Relaxed crystal structures

Nb3Os (Pm-3n), relaxed in PBEsol:
{"group": "Pm-3n", "cell": {"a": 5.111}, "sites": [["Nb", "6c", 0.25, 0, 0.5], ["Os", "2a", 0, 0, 0]]}
